Relaxed structures: P-3m1 SnS2(0001) on P-421m BaSe3(100)

8 cells of SnS2(0001) on 3 of BaSe3(100), with [11-20] along [010]; the film is strained by −0.1% and −0.3% in the plane and +0.3% along its normal. The learned potential PET-MAD placed the film on the substrate, for up to three pairs of terminations. DFT then relaxed up to 6 Å on each side of the interface, with the rest of the substrate held and the rest of the film rigid, and the same atoms of each slab alone.

The interface (21 Ba, 64 S, 63 Se and 32 Sn atoms), relaxed in r2SCAN+rVV10:
180
Lattice="0 7.3075 0 -12.6858 0 0 0 0 61.44" pbc="T T F"
Se -10.578 2.006 6.662
Se -6.35 2.006 6.662
Se -2.121 2.006 6.662
Se -11.907 3.45 7.96
Se -7.679 3.45 7.96
Se -3.45 3.45 7.96
Ba -12.663 0.088 8.363
Ba -8.434 0.088 8.363
Ba -4.206 0.088 8.363
Se -10.606 4.957 9.356
Se -6.377 4.957 9.356
Se -2.148 4.957 9.356
Se -10.513 1.46 10.442
Se -6.284 1.46 10.442
Se -2.055 1.46 10.442
Se -9.19 0.042 11.839
Se -4.962 0.042 11.839
Se -0.733 0.042 11.839
Ba -12.669 3.712 11.757
Ba -8.441 3.712 11.757
Ba -4.212 3.712 11.757
Se -10.513 5.91 13.183
Se -6.285 5.91 13.183
Se -2.056 5.91 13.183
Se -10.63 2.256 14.042
Se -6.401 2.256 14.042
Se -2.172 2.256 14.042
Ba -8.457 0 15.439
Ba -4.229 0 15.439
Ba 0 0 15.439
Se -11.961 3.654 15.439
Se -7.733 3.654 15.439
Se -3.504 3.654 15.439
Se -10.63 5.051 16.837
Se -6.401 5.051 16.837
Se -2.172 5.051 16.837
Se -10.513 1.397 17.696
Se -6.285 1.397 17.696
Se -2.056 1.397 17.696
Se -9.182 0 19.093
Se -4.953 0 19.093
Se -0.724 0 19.093
Ba -8.457 3.654 19.093
Ba -4.229 3.654 19.093
Ba 0 3.654 19.093
Se -10.513 5.91 20.491
Se -6.285 5.91 20.491
Se -2.056 5.91 20.491
Se -10.63 2.256 21.349
Se -6.401 2.256 21.349
Se -2.172 2.256 21.349
Ba -8.457 0 22.747
Ba -4.229 0 22.747
Ba 0 0 22.747
Se -11.961 3.654 22.747
Se -7.733 3.654 22.747
Se -3.504 3.654 22.747
Se -10.63 5.051 24.144
Se -6.401 5.051 24.144
Se -2.172 5.051 24.144
Se -10.513 1.397 25.003
Se -6.285 1.397 25.003
Se -2.056 1.397 25.003
Se -9.167 7.29 26.346
Ba -12.683 3.627 26.426
Ba -8.444 3.61 26.425
Ba -4.224 3.61 26.43
Se -4.958 7.287 26.373
Se -0.734 7.281 26.361
Se -10.502 5.897 27.744
Se -6.29 5.878 27.774
Se -2.075 5.891 27.761
Se -6.385 2.245 28.708
Se -10.671 2.281 28.686
Se -2.217 2.286 28.763
Ba -12.683 7.269 29.832
Ba -4.248 7.197 29.945
Ba -8.462 7.277 29.877
Se -7.836 3.695 29.964
Se -11.976 3.772 30.069
Se -3.489 3.768 30.177
Se -10.568 5.204 31.303
Se -6.546 5.021 31.433
Se -2.066 5.219 31.369
S -9.265 0.134 33.983
S -12.482 1.955 33.98
S -9.225 3.761 34.008
S -12.52 5.641 34.011
S -2.965 0.16 34.096
S -6.079 1.976 34.108
S -2.986 3.749 34.118
S -6.018 5.712 34.159
Sn -11.389 3.787 35.414
Sn -11.413 0.14 35.454
Sn -8.219 1.977 35.517
Sn -8.219 5.626 35.486
Sn -1.893 5.612 35.537
Sn -1.889 1.962 35.559
Sn -5.041 3.795 35.619
Sn -5.052 0.17 35.675
S -10.376 1.963 36.92
S -10.351 5.612 36.904
S -0.806 0.145 36.982
S -7.253 0.152 37.023
S -7.185 3.826 37.007
S -0.772 3.785 36.961
S -3.99 1.966 37.102
S -3.947 5.607 37.079
S -9.291 0.136 40.049
S -2.948 0.136 40.049
S -12.463 1.963 40.049
S -6.12 1.963 40.049
S -9.291 3.789 40.049
S -2.948 3.789 40.049
S -12.463 5.616 40.049
S -6.12 5.616 40.049
Sn -11.407 0.137 41.516
Sn -5.064 0.137 41.516
Sn -8.236 1.963 41.516
Sn -1.893 1.963 41.516
Sn -11.407 3.79 41.516
Sn -5.064 3.79 41.516
Sn -8.236 5.617 41.516
Sn -1.893 5.617 41.516
S -7.181 0.136 42.982
S -0.838 0.136 42.982
S -10.352 1.963 42.982
S -4.01 1.963 42.982
S -7.181 3.79 42.982
S -0.838 3.79 42.982
S -10.352 5.617 42.982
S -4.01 5.617 42.982
S -9.291 0.136 45.997
S -2.948 0.136 45.997
S -12.463 1.963 45.997
S -6.12 1.963 45.997
S -9.291 3.789 45.997
S -2.948 3.789 45.997
S -12.463 5.616 45.997
S -6.12 5.616 45.997
Sn -11.407 0.137 47.464
Sn -5.064 0.137 47.464
Sn -8.236 1.963 47.464
Sn -1.893 1.963 47.464
Sn -11.407 3.79 47.464
Sn -5.064 3.79 47.464
Sn -8.236 5.617 47.464
Sn -1.893 5.617 47.464
S -7.181 0.136 48.931
S -0.838 0.136 48.931
S -10.352 1.963 48.931
S -4.01 1.963 48.931
S -7.181 3.79 48.931
S -0.838 3.79 48.931
S -10.352 5.617 48.931
S -4.01 5.617 48.931
S -9.291 0.142 51.936
S -2.948 0.142 51.936
S -12.463 1.969 51.936
S -6.12 1.969 51.936
S -9.291 3.796 51.936
S -2.948 3.796 51.936
S -12.463 5.623 51.936
S -6.12 5.623 51.936
Sn -11.404 0.144 53.402
Sn -5.061 0.144 53.402
Sn -8.233 1.971 53.402
Sn -1.89 1.971 53.402
Sn -11.404 3.798 53.402
Sn -5.061 3.798 53.402
Sn -8.233 5.625 53.402
Sn -1.89 5.625 53.402
S -7.178 0.144 54.868
S -0.835 0.144 54.868
S -10.349 1.97 54.868
S -4.006 1.97 54.868
S -7.178 3.797 54.868
S -0.835 3.797 54.868
S -10.349 5.624 54.868
S -4.006 5.624 54.868

The strained slab of P-3m1 SnS2(0001) alone (64 S and 32 Sn atoms), relaxed in r2SCAN+rVV10:
96
Lattice="0 7.3075 0 -12.6858 0 0 0 0 34.56" pbc="T T F"
S -9.312 0.108 6.902
S -2.97 0.109 6.902
S -12.484 1.934 6.902
S -6.142 1.935 6.903
S -9.312 3.761 6.902
S -2.97 3.761 6.902
S -12.484 5.588 6.903
S -6.14 5.589 6.903
Sn -11.426 0.108 8.368
Sn -5.083 0.109 8.368
Sn -8.255 1.935 8.368
Sn -1.912 1.936 8.368
Sn -11.426 3.762 8.368
Sn -5.083 3.762 8.368
Sn -8.255 5.589 8.367
Sn -1.912 5.59 8.367
S -7.199 0.108 9.834
S -0.855 0.108 9.833
S -10.371 1.934 9.834
S -4.027 1.935 9.834
S -7.199 3.761 9.833
S -0.856 3.763 9.833
S -10.369 5.589 9.834
S -4.027 5.589 9.833
S -9.313 0.106 12.839
S -2.97 0.106 12.839
S -12.484 1.933 12.839
S -6.141 1.933 12.839
S -9.313 3.76 12.839
S -2.97 3.76 12.839
S -12.484 5.587 12.839
S -6.141 5.587 12.839
Sn -11.429 0.107 14.306
Sn -5.086 0.107 14.306
Sn -8.258 1.934 14.306
Sn -1.915 1.934 14.306
Sn -11.429 3.761 14.306
Sn -5.086 3.761 14.306
Sn -8.258 5.588 14.306
Sn -1.915 5.588 14.306
S -7.203 0.107 15.772
S -0.86 0.107 15.772
S -10.374 1.934 15.772
S -4.031 1.934 15.772
S -7.203 3.761 15.772
S -0.86 3.761 15.772
S -10.374 5.588 15.772
S -4.031 5.588 15.772
S -9.313 0.106 18.787
S -2.97 0.106 18.787
S -12.484 1.933 18.787
S -6.141 1.933 18.787
S -9.313 3.76 18.787
S -2.97 3.76 18.787
S -12.484 5.587 18.787
S -6.141 5.587 18.787
Sn -11.429 0.107 20.254
Sn -5.086 0.107 20.254
Sn -8.258 1.934 20.254
Sn -1.915 1.934 20.254
Sn -11.429 3.761 20.254
Sn -5.086 3.761 20.254
Sn -8.258 5.588 20.254
Sn -1.915 5.588 20.254
S -7.203 0.107 21.721
S -0.86 0.107 21.721
S -10.374 1.934 21.721
S -4.031 1.934 21.721
S -7.203 3.761 21.721
S -0.86 3.761 21.721
S -10.374 5.588 21.721
S -4.031 5.588 21.721
S -9.313 0.113 24.726
S -2.97 0.113 24.726
S -12.484 1.94 24.726
S -6.141 1.94 24.726
S -9.313 3.767 24.726
S -2.97 3.767 24.726
S -12.484 5.594 24.726
S -6.141 5.594 24.726
Sn -11.426 0.114 26.192
Sn -5.083 0.114 26.192
Sn -8.255 1.941 26.192
Sn -1.912 1.941 26.192
Sn -11.426 3.768 26.192
Sn -5.083 3.768 26.192
Sn -8.255 5.595 26.192
Sn -1.912 5.595 26.192
S -7.199 0.114 27.658
S -0.857 0.114 27.658
S -10.371 1.941 27.658
S -4.028 1.941 27.658
S -7.199 3.768 27.658
S -0.857 3.768 27.658
S -10.371 5.595 27.658
S -4.028 5.595 27.658
